Relaxed structures: P63/mmc NiSb(10-10) on Fm-3m ZrN(100)

4 cells of NiSb(10-10) on 8 of ZrN(100), with [1-21-3] along [011]; the film is strained by +4.3% and +0.7% in the plane and −1.9% along its normal. The learned potential PET-MAD placed the film on the substrate, for up to three pairs of terminations. DFT then relaxed up to 6 Å on each side of the interface, with the rest of the substrate held and the rest of the film rigid, and the same atoms of each slab alone.

The interface (48 N, 32 Ni, 32 Sb and 48 Zr atoms), relaxed in r2SCAN+rVV10:
160
Lattice="-6.4773 0 0 -3.2387 -12.9546 0 0 0 40.32" pbc="T T F"
N -6.473 -9.715 7.074
N -3.234 -9.715 7.074
N -6.473 -6.476 7.074
N -3.234 -6.476 7.074
N -6.473 -3.238 7.074
N -3.234 -3.238 7.074
N -6.473 0.001 7.074
N -3.234 0.001 7.074
Zr -8.095 -11.335 7.277
Zr -4.856 -11.335 7.277
Zr -8.095 -8.096 7.277
Zr -4.856 -8.096 7.277
Zr -4.856 -4.857 7.277
Zr -1.618 -4.857 7.277
Zr -4.856 -1.619 7.277
Zr -1.618 -1.619 7.277
N -8.095 -11.336 9.428
N -4.856 -11.336 9.428
N -8.095 -8.097 9.428
N -4.856 -8.097 9.428
N -4.856 -4.859 9.428
N -1.617 -4.859 9.428
N -4.856 -1.62 9.428
N -1.617 -1.62 9.428
Zr -6.478 -9.717 9.461
Zr -3.239 -9.717 9.461
Zr -6.478 -6.478 9.461
Zr -3.239 -6.478 9.461
Zr -6.478 -3.24 9.461
Zr -3.239 -3.24 9.461
Zr -3.239 -0.001 9.461
Zr -0.001 -0.001 9.461
Zr -8.097 -11.335 11.738
Zr -4.858 -11.335 11.738
N -6.477 -9.716 11.738
N -3.239 -9.716 11.738
Zr -8.097 -8.097 11.738
Zr -4.858 -8.097 11.738
N -6.477 -6.477 11.738
N -3.239 -6.477 11.738
Zr -4.858 -4.858 11.738
Zr -1.619 -4.858 11.738
N -6.477 -3.239 11.738
N -3.239 -3.239 11.738
Zr -4.858 -1.619 11.738
Zr -1.619 -1.619 11.738
N -3.239 0 11.738
N 0 0 11.738
N -8.097 -11.335 14.028
N -4.858 -11.335 14.028
Zr -6.477 -9.716 14.028
Zr -3.239 -9.716 14.028
N -8.097 -8.097 14.028
N -4.858 -8.097 14.028
Zr -6.477 -6.477 14.028
Zr -3.239 -6.477 14.028
N -4.858 -4.858 14.028
N -1.619 -4.858 14.028
Zr -6.477 -3.239 14.028
Zr -3.239 -3.239 14.028
N -4.858 -1.619 14.028
N -1.619 -1.619 14.028
Zr -3.239 0 14.028
Zr 0 0 14.028
Zr -8.092 -11.339 16.317
Zr -4.862 -11.331 16.317
Zr -8.101 -8.097 16.306
Zr -4.859 -8.102 16.311
Zr -4.858 -4.858 16.298
Zr -1.619 -4.858 16.302
Zr -4.857 -1.614 16.311
Zr -1.615 -1.619 16.305
N -6.478 -9.714 16.425
N -3.239 -9.716 16.393
N -6.477 -6.478 16.351
N -3.239 -6.477 16.426
N -6.476 -3.24 16.426
N -3.238 -3.239 16.35
N -6.476 0 16.391
N -3.237 -0.002 16.426
N -8.093 -8.055 18.519
N -4.858 -4.857 18.515
N -1.623 -1.661 18.518
N -8.079 -11.384 18.55
N -4.876 -11.288 18.552
Zr -3.255 -9.709 18.635
N -4.841 -8.115 18.573
Zr -6.487 -6.47 18.585
Zr -3.244 -6.469 18.642
N -1.619 -4.858 18.574
Zr -6.473 -3.247 18.641
Zr -3.23 -3.245 18.584
N -4.873 -1.603 18.573
Zr -6.46 -0.008 18.633
Zr -6.49 -9.707 18.664
Zr -3.225 -0.01 18.663
Sb -8.474 -9.685 21.361
Sb -1.211 -0.046 21.364
Sb -6.053 -6.452 21.455
Sb -3.63 -3.275 21.457
Ni -8.703 -12.133 22.394
Ni -4.218 -10.55 22.393
Ni -6.28 -8.92 22.372
Ni -8.286 -7.291 22.443
Ni -3.839 -5.698 22.431
Ni -5.845 -4.032 22.435
Ni -1.398 -2.439 22.442
Ni -3.404 -0.808 22.373
Sb -6.461 -11.341 23.32
Sb -4.045 -8.13 23.324
Sb -1.604 -4.865 23.334
Sb -5.638 -1.599 23.325
Sb -3.223 -11.342 24.604
Sb -7.26 -8.121 24.614
Sb -4.841 -4.866 24.633
Sb -2.424 -1.609 24.615
Ni -5.45 -12.143 25.637
Ni -7.472 -10.541 25.637
Ni -3.022 -8.914 25.642
Ni -5.04 -7.303 25.639
Ni -7.073 -5.676 25.647
Ni -2.61 -4.054 25.646
Ni -4.643 -2.427 25.64
Ni -6.662 -0.816 25.641
Sb -5.247 -9.723 26.711
Sb -2.818 -6.484 26.711
Sb -6.866 -3.246 26.711
Sb -4.437 -0.007 26.711
Sb -8.485 -9.725 27.878
Sb -6.056 -6.486 27.878
Sb -3.627 -3.247 27.878
Sb -1.198 -0.009 27.878
Ni -8.696 -12.147 28.95
Ni -4.227 -10.541 28.948
Ni -6.267 -8.908 28.95
Ni -8.275 -7.302 28.948
Ni -3.838 -5.669 28.95
Ni -5.846 -4.064 28.948
Ni -1.409 -2.431 28.95
Ni -3.417 -0.825 28.948
Sb -6.461 -11.343 29.958
Sb -4.032 -8.104 29.958
Sb -1.603 -4.865 29.958
Sb -5.651 -1.627 29.958
Sb -3.225 -11.346 31.302
Sb -7.273 -8.108 31.302
Sb -4.844 -4.869 31.302
Sb -2.415 -1.63 31.302
Ni -5.489 -12.152 32.144
Ni -7.435 -10.542 32.146
Ni -3.06 -8.913 32.144
Ni -5.006 -7.303 32.146
Ni -7.109 -5.674 32.144
Ni -2.577 -4.064 32.146
Ni -4.68 -2.436 32.144
Ni -6.625 -0.826 32.146
Sb -5.248 -9.725 33.24
Sb -2.819 -6.486 33.24
Sb -6.867 -3.248 33.24
Sb -4.438 -0.009 33.24

The strained slab of P63/mmc NiSb(10-10) alone (32 Ni and 32 Sb atoms), relaxed in r2SCAN+rVV10:
64
Lattice="-6.4773 0 0 -3.2387 -12.9546 0 0 0 25.6" pbc="T T F"
Sb -8.486 -9.721 6.855
Sb -6.057 -6.484 6.858
Sb -3.627 -3.247 6.857
Sb -1.198 -0.009 6.855
Ni -4.196 -10.542 7.949
Ni -8.245 -7.301 7.949
Ni -3.386 -0.824 7.95
Ni -8.726 -12.149 7.951
Ni -6.298 -8.91 7.952
Ni -3.869 -5.674 7.952
Ni -5.814 -4.063 7.95
Ni -1.439 -2.433 7.951
Sb -6.462 -11.344 8.794
Sb -4.033 -8.107 8.795
Sb -1.604 -4.867 8.795
Sb -5.652 -1.628 8.795
Sb -3.22 -11.341 10.137
Sb -7.269 -8.101 10.137
Sb -4.84 -4.863 10.138
Sb -2.411 -1.623 10.138
Ni -5.456 -12.145 11.148
Ni -7.463 -10.537 11.147
Ni -3.027 -8.907 11.148
Ni -5.034 -7.298 11.149
Ni -7.076 -5.669 11.148
Ni -2.605 -4.059 11.148
Ni -4.646 -2.429 11.148
Ni -6.653 -0.822 11.149
Sb -5.245 -9.721 12.216
Sb -2.817 -6.483 12.216
Sb -6.865 -3.244 12.216
Sb -4.436 -0.005 12.216
Sb -8.484 -9.723 13.383
Sb -6.055 -6.484 13.383
Sb -3.626 -3.246 13.383
Sb -1.197 -0.007 13.383
Ni -8.694 -12.145 14.454
Ni -4.225 -10.54 14.453
Ni -6.266 -8.906 14.454
Ni -8.274 -7.301 14.453
Ni -3.837 -5.668 14.454
Ni -5.845 -4.062 14.453
Ni -1.407 -2.429 14.454
Ni -3.416 -0.824 14.453
Sb -6.46 -11.341 15.463
Sb -4.031 -8.103 15.463
Sb -1.602 -4.864 15.463
Sb -5.65 -1.625 15.463
Sb -3.224 -11.345 16.807
Sb -7.272 -8.106 16.807
Sb -4.843 -4.867 16.807
Sb -2.414 -1.629 16.807
Ni -5.488 -12.15 17.649
Ni -3.059 -8.911 17.649
Ni -7.107 -5.673 17.649
Ni -4.678 -2.434 17.649
Ni -7.434 -10.54 17.651
Ni -5.005 -7.301 17.651
Ni -2.576 -4.063 17.651
Ni -6.624 -0.824 17.651
Sb -5.246 -9.723 18.745
Sb -2.817 -6.485 18.745
Sb -6.866 -3.246 18.745
Sb -4.437 -0.007 18.745
